Relaxed structures from a DFT study of interstitial C in HfO2 (P21/c)

They can include metastable forms and reference structures, such as a clean host or a free molecule. Learned potentials proposed many of the starting structures, and made any amorphous part.

A periodic cell (CHf48O96, charge +1, net moment 1 μB), relaxed in HSE06:
145
Lattice="-4.2489 10.3633 -5.2169 4.2489 10.3633 5.2169 11.0918 -5.1816 -5.2374" pbc="T T T"
Hf 7.673 5.295 -8.873
O 6.154 6.513 -7.977
O 6.64 3.835 -7.743
O 6.555 9.109 -7.726
O 8.503 11.254 -7.114
O 8.461 0.835 -7.022
O 3.362 6.055 -7.038
O 8.378 5.823 -6.926
Hf 5.082 4.989 -6.736
Hf 5.055 10.142 -6.725
Hf 7.42 7.59 -6.42
Hf 7.301 2.366 -6.311
Hf 2.185 7.553 -6.313
O 9.07 3.38 -6.088
O 9.04 -1.746 -6.047
O 3.904 3.477 -6.013
O -1.193 8.621 -6.033
O 3.884 8.651 -6.022
O 9.007 8.795 -5.925
O 5.743 6.449 -5.359
O 10.841 6.445 -5.369
O 10.953 -3.938 -5.334
O 5.731 1.257 -5.336
O 10.834 1.262 -5.345
O 0.615 6.445 -5.332
O 0.64 11.627 -5.338
O 5.734 11.627 -5.345
O 10.852 11.61 -5.341
O 6.23 3.927 -5.131
O 1.105 9.113 -5.118
O 6.213 9.113 -5.12
O 8.076 6.922 -4.46
O 8.056 12.043 -4.461
O 8.031 1.736 -4.422
O 2.941 6.891 -4.435
O 2.928 12.087 -4.427
Hf 9.742 2.832 -4.16
Hf 4.685 7.966 -4.165
O -2.229 12.293 -4.187
Hf -0.236 13.123 -4.173
Hf 9.747 -2.372 -4.14
Hf 4.659 2.809 -4.141
Hf -0.454 7.986 -4.136
Hf 9.768 8.005 -4.128
Hf 4.66 13.162 -4.14
Hf 9.732 13.153 -4.142
Hf 6.89 5.432 -3.752
Hf 6.861 0.213 -3.714
Hf 11.861 0.278 -3.726
Hf 1.767 5.405 -3.709
Hf 11.989 5.39 -3.711
Hf 1.81 10.536 -3.691
Hf 6.867 10.559 -3.705
Hf 11.992 10.573 -3.699
Hf 6.87 15.754 -3.705
O 8.602 4.339 -3.453
O -1.601 9.575 -3.481
O 8.557 -0.877 -3.438
O 3.467 4.296 -3.403
O 3.501 9.469 -3.407
O 8.577 9.477 -3.373
O 3.476 14.671 -3.417
O 8.583 14.661 -3.414
C -2.35 13.128 -3.061
O 5.293 1.333 -2.726
O 10.389 1.374 -2.739
O 0.191 6.501 -2.72
O 5.314 6.507 -2.741
O 10.438 6.516 -2.733
O 0.251 11.666 -2.732
O 5.307 11.687 -2.731
O 10.42 11.696 -2.733
O 5.3 16.873 -2.728
O 5.78 -1.337 -2.511
O 0.68 3.841 -2.5
O 5.796 3.849 -2.522
O 10.904 3.86 -2.513
O 0.675 9.002 -2.509
O 5.8 9.019 -2.497
O 10.907 9.031 -2.511
O 0.609 14.222 -2.53
O 5.784 14.203 -2.504
O 7.603 0.872 -1.831
O 2.511 6.05 -1.825
O 7.629 6.07 -1.837
O 12.75 6.054 -1.828
O 2.522 11.217 -1.801
O 7.621 11.251 -1.817
O 2.487 16.404 -1.798
O 2.483 0.875 -1.719
Hf 4.22 -0.22 -1.531
Hf -0.908 4.965 -1.531
Hf 4.232 4.971 -1.55
Hf 9.34 4.979 -1.543
Hf -0.895 10.136 -1.521
Hf 4.236 10.136 -1.518
Hf 9.328 10.147 -1.527
Hf 4.225 15.325 -1.529
Hf -0.871 15.377 -1.468
Hf 1.313 2.434 -1.121
Hf 6.479 2.383 -1.133
Hf 11.551 2.38 -1.107
Hf 1.331 7.544 -1.094
Hf 6.45 7.556 -1.098
Hf 11.558 7.551 -1.103
Hf 1.333 12.722 -1.085
Hf 6.448 12.738 -1.087
Hf 1.338 17.927 -1.078
O 3.078 3.451 -0.755
O 8.179 3.459 -0.83
O 13.268 3.463 -0.813
O 3.038 8.634 -0.795
O 8.149 8.658 -0.785
O 3.04 13.818 -0.818
O 4.884 6.436 -0.123
O 9.986 6.439 -0.123
O 4.88 11.618 -0.113
O 0.232 3.937 0.107
O 5.423 3.945 0.094
O 10.476 3.921 0.1
O 0.247 9.106 0.112
O 5.349 9.108 0.124
O 10.471 9.102 0.096
O 0.271 14.29 0.109
O 5.345 14.294 0.105
O 0.226 19.441 0.128
O 2.095 6.817 0.777
O 7.191 6.912 0.801
O 12.306 6.883 0.778
O 2.07 12.074 0.789
O 7.178 12.085 0.819
O 2.055 17.291 0.829
Hf 3.78 7.979 1.079
Hf 8.91 7.996 1.081
Hf 3.786 13.163 1.067
Hf 6.037 5.426 1.518
Hf 6.005 10.579 1.532
O 2.386 4.045 1.818
O 2.609 9.472 1.816
O 7.718 9.502 1.82
O 2.624 14.677 1.799
O 4.424 6.496 2.486
O 4.445 11.705 2.495
O 4.922 9.022 2.732
Hf 3.362 10.146 3.701

A periodic cell (CHf48O96), relaxed in HSE06:
145
Lattice="-4.2489 10.3633 -5.2169 4.2489 10.3633 5.2169 11.0918 -5.1816 -5.2374" pbc="T T T"
Hf 7.686 5.333 -8.896
O 6.158 6.52 -7.988
O 6.639 3.835 -7.751
O 6.558 9.101 -7.739
O 8.499 11.279 -7.115
O 8.459 0.839 -7.032
O 3.367 6.055 -7.042
O 8.368 5.816 -6.94
Hf 5.095 4.994 -6.743
Hf 5.053 10.143 -6.732
Hf 7.46 7.611 -6.448
Hf 7.303 2.37 -6.321
Hf 2.185 7.549 -6.313
O 9.021 -1.738 -6.05
O 9.069 3.383 -6.093
O 3.909 3.482 -6.015
O -1.193 8.615 -6.036
O 3.881 8.651 -6.026
O 8.965 8.871 -5.869
O 10.899 -3.937 -5.354
O 10.83 1.268 -5.356
O 5.744 6.447 -5.363
O 10.833 6.454 -5.375
O 10.851 11.609 -5.355
O 5.733 1.262 -5.337
O 0.615 6.437 -5.333
O 0.642 11.597 -5.333
O 5.737 11.63 -5.349
O 6.235 3.928 -5.134
O 1.109 9.092 -5.116
O 6.205 9.12 -5.124
O 8.085 6.918 -4.478
O 8.059 12.046 -4.458
O 8.032 1.735 -4.429
O 2.943 6.885 -4.438
O 2.943 12.076 -4.431
Hf 9.743 2.83 -4.166
Hf 4.693 7.961 -4.171
O -2.291 12.285 -4.242
Hf 9.747 -2.37 -4.147
Hf 4.661 2.815 -4.14
Hf -0.456 7.982 -4.136
Hf 9.766 8.015 -4.126
Hf -0.331 13.081 -4.111
Hf 4.66 13.162 -4.144
Hf 9.741 13.16 -4.147
Hf 6.891 5.438 -3.76
Hf 6.858 0.219 -3.708
Hf 11.865 0.274 -3.73
Hf 1.769 5.4 -3.706
Hf 11.983 5.395 -3.716
Hf 1.82 10.531 -3.702
Hf 6.871 10.559 -3.709
Hf 11.987 10.572 -3.709
Hf 6.87 15.754 -3.705
O 8.599 4.337 -3.455
O -1.597 9.575 -3.487
O 8.551 -0.876 -3.437
O 3.471 4.298 -3.405
O 3.513 9.457 -3.405
O 3.478 14.667 -3.417
O 8.582 14.662 -3.419
O 8.566 9.466 -3.346
C -2.121 13.136 -2.95
O 5.285 1.335 -2.724
O 10.377 1.374 -2.739
O 0.187 6.493 -2.726
O 5.318 6.506 -2.743
O 10.432 6.518 -2.735
O 0.309 11.611 -2.722
O 5.317 11.687 -2.735
O 10.416 11.694 -2.74
O 5.301 16.871 -2.728
O 5.776 -1.338 -2.508
O 0.675 3.838 -2.501
O 5.796 3.848 -2.523
O 10.901 3.86 -2.516
O 0.676 8.986 -2.513
O 5.811 9.016 -2.499
O 10.903 9.033 -2.508
O 0.642 14.219 -2.506
O 5.786 14.203 -2.504
O 7.596 0.876 -1.827
O 2.508 6.046 -1.822
O 7.634 6.078 -1.848
O 12.74 6.055 -1.832
O 2.554 11.224 -1.804
O 7.624 11.254 -1.813
O 2.488 16.401 -1.8
O 2.473 0.859 -1.726
Hf 4.219 -0.221 -1.522
Hf -0.909 4.963 -1.535
Hf 4.229 4.952 -1.531
Hf 9.334 4.973 -1.545
Hf -0.893 10.147 -1.535
Hf 4.244 10.133 -1.522
Hf 9.325 10.147 -1.518
Hf 4.218 15.322 -1.531
Hf -0.877 15.362 -1.495
Hf 1.318 2.427 -1.1
Hf 6.449 2.386 -1.11
Hf 11.551 2.378 -1.11
Hf 1.331 7.543 -1.098
Hf 11.551 7.55 -1.103
Hf 6.446 7.55 -1.098
Hf 1.333 12.717 -1.098
Hf 6.452 12.741 -1.088
Hf 1.335 17.921 -1.087
O 3.07 3.44 -0.779
O 8.168 3.463 -0.827
O 13.264 3.471 -0.811
O 3.041 8.635 -0.8
O 8.143 8.658 -0.777
O 3.044 13.815 -0.815
O 4.875 6.441 -0.128
O 9.979 6.437 -0.125
O 4.888 11.618 -0.115
O 0.208 3.945 0.096
O 5.411 3.947 0.096
O 10.472 3.924 0.099
O 0.243 9.116 0.105
O 5.351 9.107 0.123
O 10.463 9.103 0.101
O 0.263 14.284 0.11
O 5.349 14.29 0.107
O 0.232 19.449 0.12
O 2.08 6.844 0.776
O 7.186 6.896 0.797
O 12.296 6.888 0.778
O 2.069 12.072 0.787
O 7.183 12.086 0.818
O 2.052 17.288 0.825
Hf 3.776 7.98 1.076
Hf 8.899 7.991 1.083
Hf 3.787 13.16 1.068
Hf 6.016 5.398 1.509
Hf 6.005 10.58 1.532
O 2.384 4.148 1.797
O 2.603 9.477 1.81
O 7.715 9.498 1.818
O 2.617 14.672 1.795
O 4.426 6.497 2.477
O 4.441 11.7 2.488
O 4.917 9.018 2.726
Hf 3.358 10.148 3.695

A periodic cell (CHf48O96), relaxed in HSE06:
145
Lattice="-4.2489 10.3633 -5.2169 4.2489 10.3633 5.2169 11.0918 -5.1816 -5.2374" pbc="T T T"
Hf 7.783 5.406 -9.029
O 6.177 6.51 -7.96
O 6.664 3.854 -7.76
O 6.653 9.032 -7.731
O 8.46 0.881 -7.055
O 8.483 6.032 -7.08
O 3.37 6.041 -7.042
O 8.476 11.24 -7.035
Hf 5.102 4.967 -6.779
Hf 5.086 10.148 -6.75
Hf 7.297 2.392 -6.334
Hf 2.2 7.53 -6.314
Hf 7.316 7.539 -6.346
O 9.028 3.461 -6.054
O -1.035 8.37 -6.14
O 9.031 8.637 -6.055
O 9.002 -1.7 -6.033
O 3.915 3.458 -6.038
O 3.917 8.628 -6.043
O 5.737 1.264 -5.355
O 10.849 1.271 -5.356
O 5.745 6.435 -5.354
O 10.857 6.431 -5.355
O 10.854 11.611 -5.353
O 10.717 -3.867 -5.315
O 0.658 6.388 -5.322
O 0.643 11.632 -5.331
O 5.739 11.623 -5.348
O 6.221 3.925 -5.13
O 1.133 9.105 -5.103
O 6.224 9.105 -5.125
O 8.056 6.887 -4.452
O 8.046 1.728 -4.441
O 2.947 6.888 -4.423
O 2.94 12.09 -4.424
O 8.046 12.084 -4.437
O -2.235 12.261 -4.309
Hf 4.656 2.795 -4.15
Hf 9.765 2.813 -4.159
Hf -0.455 7.955 -4.157
Hf 4.659 7.981 -4.155
Hf 9.764 7.98 -4.159
Hf 4.655 13.166 -4.152
Hf 9.764 13.174 -4.159
Hf 9.731 -2.377 -4.119
Hf -0.444 13.213 -4.122
Hf 6.875 0.223 -3.714
Hf 11.984 0.234 -3.703
Hf 1.762 5.386 -3.698
Hf 6.871 5.394 -3.717
Hf 11.997 5.393 -3.709
Hf 1.756 10.587 -3.704
Hf 6.875 10.575 -3.718
Hf 11.965 10.579 -3.725
Hf 6.86 15.76 -3.71
O -1.612 9.49 -3.461
O 8.588 -0.845 -3.419
O 3.467 4.286 -3.412
O 8.59 4.313 -3.43
O 3.481 9.495 -3.438
O 8.586 9.48 -3.429
O 3.486 14.678 -3.435
O 8.584 14.676 -3.438
O 5.329 1.324 -2.737
O 10.42 1.346 -2.74
O 0.187 6.517 -2.729
O 5.309 6.509 -2.742
O 10.426 6.515 -2.743
O 0.191 11.708 -2.729
O 5.307 11.693 -2.741
O 10.404 11.7 -2.745
O 5.291 16.862 -2.728
O 5.814 -1.372 -2.519
O 5.783 3.843 -2.516
O 0.629 3.866 -2.499
O 10.906 3.856 -2.52
O 0.679 9.032 -2.505
O 5.787 9.019 -2.515
O 10.893 9.029 -2.516
O 0.672 14.212 -2.504
O 5.787 14.203 -2.51
O 7.618 0.869 -1.811
O 2.707 1.145 -1.841
O 2.499 6.06 -1.818
O 7.621 6.06 -1.826
O 12.742 6.063 -1.826
O 2.498 11.231 -1.819
O 7.612 11.229 -1.827
O 2.456 16.319 -1.79
Hf 4.21 10.143 -1.564
Hf 4.279 -0.263 -1.486
Hf -0.931 4.994 -1.53
Hf 4.208 4.96 -1.533
Hf 9.337 4.97 -1.543
Hf -0.895 10.149 -1.544
Hf 9.331 10.148 -1.54
Hf -0.895 15.339 -1.521
Hf 4.219 15.315 -1.532
Hf 6.448 2.376 -1.104
Hf 11.557 2.388 -1.103
Hf 6.442 7.547 -1.106
Hf 1.32 7.567 -1.099
Hf 11.55 7.56 -1.102
Hf 1.324 12.735 -1.088
Hf 6.448 12.741 -1.107
Hf 1.366 17.905 -1.101
Hf 1.204 2.47 -1.005
C 2.229 0.443 -0.826
O 3.009 3.503 -0.774
O 8.163 3.464 -0.824
O 13.273 3.475 -0.835
O 3.048 8.641 -0.815
O 8.137 8.662 -0.791
O 3.058 13.797 -0.81
O 4.871 6.445 -0.129
O 9.967 6.447 -0.128
O 4.87 11.606 -0.138
O 5.36 3.937 0.095
O 10.469 3.932 0.091
O 0.199 3.96 0.122
O 0.246 9.11 0.11
O 5.351 9.11 0.083
O 10.451 9.117 0.096
O 0.242 14.278 0.108
O 5.359 14.258 0.112
O 0.221 19.444 0.095
O 2.06 6.926 0.804
O 7.168 6.922 0.812
O 12.252 6.931 0.807
O 2.079 12.075 0.799
O 7.185 12.06 0.782
O 2.052 17.277 0.811
Hf 3.779 7.981 1.075
Hf 8.891 8.002 1.091
Hf 3.783 13.174 1.084
Hf 5.973 10.552 1.413
Hf 6.014 5.395 1.514
O 2.639 4.378 1.8
O 2.651 9.508 1.81
O 7.708 9.536 1.838
O 2.595 14.679 1.791
O 4.452 6.545 2.491
O 4.513 11.692 2.5
O 4.995 9.068 2.721
Hf 3.39 10.167 3.705

A periodic cell (CHf48O96, charge -1, net moment 1 μB), relaxed in HSE06:
145
Lattice="-4.2489 10.3633 -5.2169 4.2489 10.3633 5.2169 11.0918 -5.1816 -5.2374" pbc="T T T"
Hf 7.612 5.46 -8.949
O 6.122 6.558 -7.956
O 6.535 3.935 -7.73
O 6.648 9.043 -7.725
O 8.482 6.095 -7.118
O 8.492 11.246 -7.053
O 8.449 0.775 -7.007
O 3.344 6.07 -7.047
Hf 5.081 10.152 -6.752
Hf 5.034 4.968 -6.723
Hf 7.505 2.529 -6.425
Hf 2.183 7.572 -6.318
Hf 7.306 7.553 -6.323
O 9.03 -1.745 -6.039
O 3.862 3.478 -6.015
O -1.222 8.644 -6.009
O 3.908 8.653 -6.033
O 9.014 8.652 -6.022
O 8.845 3.877 -5.627
O 10.824 -3.921 -5.355
O 5.745 1.275 -5.356
O 10.83 1.277 -5.36
O 5.742 6.452 -5.354
O 10.842 11.627 -5.371
O 0.661 6.401 -5.345
O 10.854 6.416 -5.349
O 0.613 11.613 -5.339
O 5.733 11.617 -5.335
O 6.174 3.941 -5.111
O 1.127 9.104 -5.13
O 6.223 9.105 -5.114
O 8.105 1.719 -4.495
O 8.072 6.856 -4.451
O 2.955 6.884 -4.437
O 2.937 12.047 -4.43
O -2.191 12.054 -4.438
O 8.047 12.07 -4.439
Hf 9.736 -2.345 -4.152
Hf 4.679 2.777 -4.165
Hf 9.761 2.846 -4.084
Hf -0.44 7.874 -4.136
Hf 4.66 7.977 -4.146
Hf 9.76 7.984 -4.14
Hf -0.477 13.158 -4.132
Hf 4.638 13.155 -4.124
Hf 9.751 13.175 -4.14
Hf 6.888 0.268 -3.759
Hf 11.979 0.219 -3.716
Hf 1.801 5.36 -3.708
Hf 6.893 5.367 -3.703
Hf 11.984 5.391 -3.714
Hf 1.74 10.552 -3.704
Hf 6.877 10.57 -3.699
Hf 11.993 10.568 -3.715
Hf 6.856 15.769 -3.703
O -1.726 9.502 -3.477
O 8.587 -0.853 -3.43
O 3.493 4.273 -3.404
O 3.476 9.476 -3.417
O 8.587 9.483 -3.421
O 3.456 14.642 -3.4
O 8.535 14.661 -3.423
O 8.516 4.214 -3.22
O 10.443 11.72 -2.779
O 5.314 1.322 -2.738
O 10.431 1.333 -2.716
O 0.274 6.429 -2.725
O 5.331 6.498 -2.746
O 10.416 6.501 -2.738
C -1.961 8.301 -2.691
O 0.177 11.686 -2.727
O 5.307 11.682 -2.722
O 5.287 16.885 -2.733
O 5.79 -1.329 -2.522
O 0.686 3.812 -2.503
O 5.793 3.832 -2.493
O 10.903 3.857 -2.491
O 0.703 9.05 -2.512
O 5.786 9.024 -2.507
O 10.89 9.015 -2.515
O 0.664 14.203 -2.497
O 5.766 14.207 -2.496
O 7.642 0.915 -1.856
O 2.526 16.439 -1.891
O 2.506 0.873 -1.824
O 2.546 6.058 -1.82
O 7.638 6.09 -1.82
O 12.732 6.05 -1.836
O 2.507 11.242 -1.821
O 7.633 11.251 -1.834
Hf 4.217 -0.239 -1.526
Hf -0.893 4.959 -1.527
Hf 4.232 4.951 -1.532
Hf 9.321 4.959 -1.485
Hf -0.907 10.127 -1.504
Hf 4.209 10.136 -1.535
Hf 9.372 10.191 -1.533
Hf -0.896 15.324 -1.522
Hf 4.209 15.32 -1.531
Hf 1.33 2.365 -1.097
Hf 6.439 2.364 -1.087
Hf 11.553 2.366 -1.091
Hf 1.314 7.542 -1.11
Hf 6.461 7.566 -1.1
Hf 11.553 7.555 -1.108
Hf 1.321 12.727 -1.092
Hf 6.429 12.723 -1.09
Hf 1.334 17.89 -1.11
O 3.032 3.462 -0.797
O 13.257 3.468 -0.815
O 3.033 8.641 -0.806
O 8.163 8.687 -0.803
O 3.024 13.835 -0.792
O 8.12 3.488 -0.734
O 4.89 6.436 -0.133
O 9.99 6.456 -0.117
O 4.863 11.604 -0.119
O 0.236 3.931 0.113
O 5.338 3.91 0.113
O 10.454 3.919 0.115
O 0.245 9.075 0.111
O 5.349 9.099 0.104
O 10.486 9.119 0.091
O 0.233 14.275 0.118
O 5.345 14.26 0.112
O 0.232 19.468 0.121
O 2.151 17.055 0.626
O 2.075 6.877 0.777
O 7.205 6.889 0.767
O 12.289 6.903 0.785
O 2.071 12.06 0.79
O 7.187 12.054 0.779
Hf 3.784 7.976 1.067
Hf 8.911 8.005 1.069
Hf 3.786 13.157 1.087
Hf 6.014 5.397 1.495
Hf 6.006 10.569 1.515
O 2.591 4.289 1.815
O 2.598 9.466 1.808
O 7.708 9.469 1.815
O 2.605 14.624 1.831
O 4.44 6.498 2.472
O 4.434 11.673 2.492
O 4.91 9.016 2.709
Hf 3.349 10.13 3.682

A periodic cell (CHf48O96, charge -2), relaxed in HSE06:
145
Lattice="-4.2489 10.3633 -5.2169 4.2489 10.3633 5.2169 11.0918 -5.1816 -5.2374" pbc="T T T"
Hf 7.798 5.428 -9.013
O 6.178 6.514 -7.944
O 6.662 3.85 -7.753
O 6.659 9.028 -7.718
O 8.465 0.864 -7.038
O 8.47 6.003 -7.038
O 3.368 6.061 -7.038
O 8.475 11.238 -7.019
Hf 5.095 4.966 -6.767
Hf 5.093 10.147 -6.749
Hf 7.297 2.378 -6.326
Hf 7.315 7.532 -6.333
Hf 2.177 7.567 -6.314
O 9.03 3.446 -6.058
O -1.045 8.377 -6.092
O 9.031 8.619 -6.052
O 9.007 -1.714 -6.033
O 3.905 3.478 -6.042
O 3.913 8.64 -6.029
O 5.746 1.249 -5.359
O 10.842 1.269 -5.358
O 10.84 6.429 -5.35
O 10.863 11.623 -5.352
O 10.754 -3.886 -5.296
O 0.656 6.395 -5.317
O 5.74 6.429 -5.34
O 5.756 11.624 -5.349
O 0.604 11.659 -5.312
O 6.212 3.913 -5.118
O 1.115 9.121 -5.096
O 6.224 9.099 -5.121
O 8.047 1.722 -4.432
O 2.943 6.896 -4.419
O 8.046 6.889 -4.431
O 2.94 12.074 -4.425
O 8.063 12.096 -4.44
Hf 4.619 2.768 -4.155
Hf 9.762 2.803 -4.155
Hf 9.768 7.972 -4.155
O -2.274 12.294 -4.233
Hf 4.657 13.164 -4.152
Hf 9.783 13.192 -4.168
Hf 9.759 -2.38 -4.127
Hf -0.449 7.959 -4.148
Hf 4.648 7.991 -4.14
Hf -0.463 13.209 -4.101
Hf 6.868 0.203 -3.694
Hf 11.984 0.22 -3.705
Hf 1.762 5.381 -3.693
Hf 6.856 5.39 -3.701
Hf 12.008 5.391 -3.695
Hf 1.755 10.579 -3.697
Hf 6.885 10.581 -3.728
Hf 11.978 10.578 -3.713
Hf 6.868 15.762 -3.7
O -1.591 9.521 -3.47
O 8.601 -0.854 -3.414
O 3.463 4.276 -3.397
O 8.584 4.312 -3.43
O 3.481 9.496 -3.416
O 8.597 9.482 -3.445
O 3.489 14.669 -3.432
O 8.589 14.681 -3.433
O 5.366 1.334 -2.739
O 10.428 1.343 -2.741
O 0.193 6.51 -2.723
O 5.308 6.525 -2.731
O 10.417 6.513 -2.731
O 0.188 11.69 -2.711
O 5.309 11.686 -2.747
O 10.415 11.7 -2.747
O 5.29 16.86 -2.722
O 5.829 -1.373 -2.528
O 0.656 3.864 -2.496
O 5.779 3.851 -2.495
O 10.893 3.852 -2.514
O 0.679 9.023 -2.493
O 5.797 9.035 -2.508
O 10.897 9.022 -2.515
O 0.673 14.19 -2.497
O 5.788 14.204 -2.521
O 2.777 1.469 -2.14
O 7.638 11.236 -1.879
O 7.638 0.874 -1.804
O 12.74 6.042 -1.81
O 2.513 6.076 -1.825
O 7.609 6.054 -1.809
O 2.497 11.225 -1.804
O 2.473 16.334 -1.791
Hf 4.109 -0.185 -1.481
Hf -0.904 4.964 -1.523
Hf 4.214 4.96 -1.517
Hf 9.327 4.969 -1.538
Hf -0.891 10.145 -1.529
Hf 9.336 10.143 -1.544
Hf 4.233 10.153 -1.51
Hf -0.888 15.34 -1.516
Hf 4.23 15.31 -1.529
C 2.065 0.354 -1.347
Hf 6.431 2.363 -1.1
Hf 11.583 2.403 -1.102
Hf 11.565 7.543 -1.1
Hf 1.323 7.559 -1.092
Hf 6.436 7.579 -1.081
Hf 1.324 12.727 -1.084
Hf 6.442 12.705 -1.105
Hf 1.362 17.904 -1.103
Hf 1.302 2.394 -1.011
O 8.16 3.456 -0.821
O 13.296 3.488 -0.83
O 3.039 8.647 -0.814
O 8.162 8.645 -0.809
O 3.041 13.813 -0.826
O 3.002 3.584 -0.688
O 4.877 6.439 -0.123
O 9.979 6.434 -0.121
O 4.838 11.646 -0.139
O 5.377 3.932 0.109
O 10.47 3.929 0.094
O 0.196 3.96 0.13
O 0.237 9.109 0.115
O 5.354 9.111 0.098
O 10.468 9.108 0.091
O 0.235 14.287 0.113
O 5.365 14.273 0.101
O 0.268 19.455 0.091
O 7.236 12.004 0.645
O 2.049 6.908 0.802
O 7.177 6.921 0.821
O 12.266 6.926 0.808
O 2.041 12.104 0.804
O 2.052 17.279 0.831
Hf 3.787 7.975 1.067
Hf 8.917 8.002 1.097
Hf 3.791 13.17 1.072
Hf 6.017 5.39 1.514
Hf 6.028 10.57 1.662
O 2.63 4.379 1.838
O 2.614 9.501 1.791
O 7.767 9.524 1.803
O 2.602 14.684 1.796
O 4.444 6.462 2.483
O 4.338 11.738 2.459
O 4.852 8.893 2.651
Hf 3.468 10.186 3.678

A periodic cell (CHf48O96, charge -1, net moment 1 μB), relaxed in HSE06:
145
Lattice="-4.2489 10.3633 -5.2169 4.2489 10.3633 5.2169 11.0918 -5.1816 -5.2374" pbc="T T T"
Hf 7.739 5.437 -8.882
O 6.153 6.539 -7.933
O 6.634 3.854 -7.658
O 6.657 9.037 -7.735
O 8.486 0.894 -7.068
O 3.356 6.063 -7.033
O 8.493 6.067 -7.006
O 8.481 11.242 -7.048
Hf 5.079 10.145 -6.762
Hf 5.075 4.965 -6.741
Hf 7.3 2.378 -6.321
Hf 2.179 7.559 -6.309
Hf 7.299 7.567 -6.311
O -0.978 8.452 -6.16
O 8.994 -1.686 -6.04
O 3.898 3.471 -6.016
O 9.015 3.47 -6.026
O 3.91 8.636 -6.037
O 9.021 8.651 -6.036
O -2.988 9.735 -5.56
O 10.784 -3.835 -5.365
O 10.843 1.271 -5.361
O 5.736 1.259 -5.35
O 0.653 6.4 -5.323
O 5.737 6.44 -5.333
O 10.85 6.433 -5.345
O 10.847 11.543 -5.349
O 0.619 11.617 -5.338
O 5.719 11.617 -5.349
O 6.205 3.925 -5.089
O 1.144 9.118 -5.096
O 6.218 9.109 -5.127
O 8.048 1.722 -4.43
O 2.938 6.9 -4.418
O 8.038 6.914 -4.416
O 2.928 12.092 -4.42
O 8.027 12.074 -4.448
O -2.202 12.154 -4.39
Hf 9.77 -2.372 -4.161
Hf 9.761 2.809 -4.152
Hf -0.445 7.98 -4.153
Hf 9.765 7.994 -4.151
Hf 9.753 13.181 -4.157
Hf 4.649 2.804 -4.137
Hf 4.649 7.987 -4.147
Hf -0.467 13.178 -4.134
Hf 4.652 13.169 -4.147
Hf 6.877 0.216 -3.714
Hf 11.988 0.221 -3.719
Hf 1.76 5.387 -3.699
Hf 6.867 5.399 -3.701
Hf 11.967 5.402 -3.722
Hf 1.758 10.583 -3.697
Hf 6.869 10.58 -3.717
Hf 11.982 10.597 -3.742
Hf 6.873 15.763 -3.702
O 8.589 -0.859 -3.429
O 3.476 4.305 -3.413
O 8.583 4.316 -3.426
O -1.616 9.479 -3.385
O 3.487 9.503 -3.429
O 8.588 9.497 -3.432
O 3.485 14.679 -3.437
O 8.552 14.654 -3.387
O 5.324 1.334 -2.738
O 10.414 1.337 -2.745
O 0.196 6.519 -2.735
O 5.301 6.518 -2.729
O 10.402 6.524 -2.737
O 0.191 11.697 -2.722
O 5.305 11.697 -2.736
O 10.418 11.701 -2.743
O 5.297 16.879 -2.73
O 5.806 -1.331 -2.521
O 0.668 3.839 -2.495
O 5.781 3.847 -2.494
O 10.885 3.854 -2.521
O 0.694 9.029 -2.497
O 5.792 9.024 -2.522
O 10.899 9.039 -2.523
O 0.671 14.202 -2.504
O 5.779 14.209 -2.507
O 2.578 0.934 -1.879
O 7.613 0.869 -1.815
O 7.604 6.042 -1.805
O 2.499 6.051 -1.813
O 12.712 6.078 -1.844
O 2.503 11.227 -1.807
O 7.615 11.238 -1.831
O 2.471 16.336 -1.798
Hf 4.236 -0.224 -1.553
Hf -0.899 4.972 -1.531
Hf 4.217 4.965 -1.525
Hf 9.327 4.967 -1.535
Hf -0.887 10.137 -1.522
Hf 4.225 10.148 -1.542
Hf 9.333 10.155 -1.548
Hf -0.885 15.333 -1.523
Hf 4.214 15.324 -1.531
Hf 1.329 2.355 -1.08
Hf 6.436 2.373 -1.094
Hf 11.546 2.374 -1.108
Hf 1.327 7.557 -1.095
Hf 6.438 7.563 -1.099
Hf 11.541 7.572 -1.101
Hf 1.325 12.736 -1.087
Hf 6.44 12.74 -1.1
Hf 1.361 17.955 -1.136
O 3.04 3.475 -0.802
O 8.156 3.454 -0.823
O 13.199 3.508 -0.822
O 3.047 8.643 -0.821
O 8.164 8.634 -0.829
O 3.06 13.797 -0.818
O 4.871 6.44 -0.123
O 9.977 6.443 -0.128
O 4.875 11.616 -0.123
O 5.356 3.927 0.105
O 10.452 3.931 0.099
O 0.232 3.954 0.104
O 0.238 9.107 0.107
O 5.364 9.111 0.065
O 10.462 9.113 0.091
O 0.258 14.253 0.113
O 5.356 14.27 0.111
C 0.211 19.444 0.122
O 2.062 6.91 0.794
O 7.171 6.917 0.807
O 12.284 6.91 0.784
O 2.072 12.077 0.8
O 7.191 12.079 0.763
O 2.071 17.301 0.775
Hf 3.791 7.99 1.063
Hf 8.899 7.986 1.073
Hf 3.787 13.167 1.08
Hf 6.007 5.391 1.519
Hf 6.015 10.581 1.499
O 2.622 4.336 1.792
O 2.581 9.489 1.792
O 7.742 9.511 1.764
O 2.619 14.688 1.783
O 4.445 6.52 2.483
O 4.455 11.69 2.487
O 4.903 9.015 2.61
Hf 3.323 10.176 3.656
